Relaxed surfaces of LiMn2Al8 (Cm)

Miller indices refer to the conventional cell with roughly a = 6.6 Å, b = 7.7 Å, c = 6.6 Å, beta = 106.3°. A slab's termination, or an adsorbate's site, needn't be the most stable one. Unless it was free, the lattice is the bulk crystal's, which may come from another functional.

A (001) slab (32 Al, 4 Li and 8 Mn atoms, net moment 0.5 μB), relaxed in r2SCAN with the first 14 atoms held:
44
Lattice="6.6028 0 0 0 7.676 0 0 0 27.1559" pbc="T T F"
Al 5.41 0 12.419
Al 2.109 3.838 12.419
Al 1.073 1.365 13.036
Al 4.374 2.473 13.036
Al 4.374 5.203 13.036
Al 1.073 6.311 13.036
Li 3.231 0 13.578
Li 6.533 3.838 13.578
Al 5.717 1.458 15.108
Al 2.416 2.38 15.108
Al 2.416 5.296 15.108
Al 5.717 6.218 15.108
Mn 1.214 0 15.272
Mn 4.515 3.838 15.272
Li 5.168 0 7.056
Al 4.086 2.301 8.636
Al 4.086 5.375 8.636
Al 0.81 1.481 8.65
Al 0.81 6.195 8.65
Mn 2.877 0 8.82
Mn 6.145 3.838 8.762
Al 1.909 3.838 9.649
Al 5.222 0 9.754
Mn 4.147 3.838 10.803
Mn 0.862 0 10.859
Al 3.001 1.44 10.971
Al 6.312 2.409 10.963
Al 6.312 5.267 10.963
Al 3.001 6.236 10.971
Al 3.506 0 16.235
Al 0.19 3.838 16.266
Mn 2.491 3.838 17.212
Mn 5.798 0 17.268
Al 4.603 2.394 17.384
Al 4.603 5.282 17.384
Al 1.364 1.442 17.463
Al 1.364 6.234 17.463
Al 3.612 0 18.928
Al 0.489 3.838 18.939
Al 5.999 1.393 19.492
Al 2.892 2.498 19.509
Al 2.892 5.178 19.509
Al 5.999 6.283 19.492
Li 5.057 3.838 20.769
